NbGe2O6 (P-31m)

NbGe2O6 was modelled from ZrGe2O6 (P-31m; itself a constructed crystal) by replacing Zr by Nb.

How was it computed?
The geometry is from r2SCAN (VASP, 520 eV cutoff) under symmetry constraints. Values from PBEsol (VASP) and the machine-learned potential MACE-MPA-0 follow a separate relaxation.

Computing times, on virtual CPUs of a shared AMD EPYC server
Method | k-points | One run
r2SCAN (VASP) | 8×8×7 | not given
PBEsol (VASP) | 8×8×7 | not given
TPSS (VASP) | 8×8×7 | not given
TASK (VASP) | 8×8×7 | not given
MACE-MPA-0 | n/a | under 1 s on 1 CPU
PBEsol+DMFT (w2dynamics) | 10×10×10 | 13 min on 8 CPUs
One run is the wall time to compute the 9-atom cell from scratch, at fixed geometry with those k-points, plus any analysis of its bands, orbitals and charges, which differs between methods. DMFT's k-points and times are for primitive cells, which can have fewer atoms, and one run covers its bands and all the iterations of its loop.

The density of states is a broadened average over interpolated bands, and can be 20% or more from the value at the Fermi level itself. A review of the runs doubts the band gap, density of states, formation energy, shear modulus and bulk modulus from PBEsol (VASP), r2SCAN (VASP), TPSS (VASP) and TASK (VASP), as a missing or small moment may come from starting with too little spin, or none.

What does the calculation predict?
Formation energy (eV/atom): r2SCAN gives −2.109, PBEsol gives −2.017, MACE-MPA-0 gives −2.021
Volume per atom (Å³): r2SCAN gives 10.18, PBEsol gives 10.18, MACE-MPA-0 gives 10.66
Bulk modulus (GPa): r2SCAN gives 248, PBEsol gives 234, MACE-MPA-0 gives 187
Density of states at E_F (states/eV per atom): r2SCAN gives 0.38, PBEsol gives 0.33
Shear modulus (GPa): r2SCAN gives 127, PBEsol gives 121, MACE-MPA-0 gives 100

It has no band gap in r2SCAN, and the states at the Fermi level are mainly Nb d. The hybrid HSE06 in the program VASP has no result, as it failed a test of convergence. Dynamical mean-field theory (PBEsol+DMFT in w2dynamics; U = 3.1 eV and J = 0.48 eV on Nb d; a static U of 8 eV on O p) describes the paramagnet at 600 K. Such results depend on U and J, and some true Mott insulators stay metals. The paramagnet is a metal whose quasiparticles are damped, so its mass enhancement is rough. It has a mass enhancement of 2.5 and unscreened d moments of up to 0.7 μB.

What is known of its stability?
At 0 K, PBEsol finds no imaginary vibration at the zone centre.

Where are the atoms?
The crystal is trigonal (P-31m). Its primitive cell in POSCAR format:
NbGe2O6
1.0
4.874 0 0
-2.437 4.221 0
0 0 4.4515
O Ge Nb
6 2 1
Direct
0.3446 0 0.2685
0.6554 0 0.7315
0 0.3446 0.2685
0 0.6554 0.7315
0.6554 0.6554 0.2685
0.3446 0.3446 0.7315
0.3333 0.6667 0.5
0.6667 0.3333 0.5
0 0 0